Relaxed structures: InAs/In0.1875Al0.8125As0.5Sb0.5 on In0.75Al0.25As(001)

Each layer is strained to the substrate's lattice, and an alloy is one quasirandom cell.

A superlattice of the two layers (Al20As36In28Sb12), relaxed in r2SCAN:
96
Lattice="8.4584 0 0 0 8.4584 0 0 0 36.5436" pbc="T T T"
In 4.231 4.311 0.725
In 4.204 8.4 0.724
In 0.037 0.002 0.799
In 0.002 4.237 0.751
As 2.125 4.247 2.298
As 6.338 4.25 2.293
As 2.141 8.45 2.343
As 6.329 8.451 2.284
In 6.326 2.117 3.836
In 2.135 2.131 3.858
In 2.114 6.335 3.887
In 6.348 6.353 3.866
As 4.236 2.122 5.425
As 8.455 2.12 5.388
As 4.237 6.342 5.427
As 8.455 6.344 5.428
In 0 0.013 6.962
In 4.23 0.002 6.976
In 4.233 4.232 6.984
In 8.457 4.221 6.97
As 2.11 0.003 8.525
As 6.35 0.003 8.524
As 2.111 4.228 8.533
As 6.349 4.228 8.532
In 2.11 2.111 10.089
In 6.348 2.113 10.082
In 2.11 6.348 10.086
In 6.348 6.346 10.079
As 4.233 2.104 11.631
As 8.454 2.115 11.647
As 8.453 6.342 11.646
As 4.233 6.351 11.635
In 4.245 0.002 13.203
In 4.229 4.224 13.171
In 8.455 4.228 13.207
In 8.441 8.457 13.199
As 2.11 0.002 14.729
As 2.13 4.221 14.737
As 6.324 4.222 14.747
As 6.346 0.004 14.788
In 2.117 2.103 16.289
In 6.331 2.133 16.338
In 2.134 6.349 16.271
In 6.318 6.323 16.317
As 0.019 6.251 17.821
As 4.2 2.089 17.9
As 0.019 2.195 17.868
As 4.203 6.363 17.899
Al 0.099 4.244 19.236
Al 4.135 4.224 19.176
In 0.005 8.43 19.309
Al 4.206 8.457 19.266
As 2.152 4.246 20.652
Sb 6.311 4.23 20.679
As 2.229 8.442 20.75
As 6.212 8.439 20.722
Al 2.16 2.135 22.017
Al 6.292 1.999 22.128
Al 2.223 6.326 22.086
Al 6.202 6.439 22.163
Sb 8.456 6.305 23.547
Sb 0.029 2.142 23.583
As 4.196 6.376 23.611
Sb 4.187 2.081 23.712
Al 4.238 4.375 25.056
Al 8.422 4.241 25.171
Al 4.137 8.305 25.187
In 0.091 8.433 25.313
Sb 2.147 4.349 26.644
Sb 6.281 4.266 26.738
As 2.259 8.298 26.763
Sb 6.221 8.422 26.841
In 2.263 2.033 28.181
Al 6.178 2.144 28.327
Al 2.164 6.404 28.315
Al 6.323 6.316 28.424
Sb 8.415 2.184 29.734
As 0.051 6.294 29.657
As 4.203 6.359 29.776
As 4.274 2.102 29.876
Al 4.144 4.257 31.133
Al 0.132 4.377 31.194
Al 4.235 8.433 31.209
In 8.457 8.349 31.303
As 2.164 4.285 32.623
Sb 6.34 4.29 32.621
As 2.254 8.431 32.695
As 6.21 8.4 32.71
Al 2.145 2.137 33.947
Al 6.334 2.025 34.026
Al 2.256 6.35 34.083
Al 6.2 6.429 34.194
Sb 0.031 2.096 35.527
Sb 0.026 6.373 35.538
Sb 4.216 2.13 35.565
As 4.197 6.354 35.612
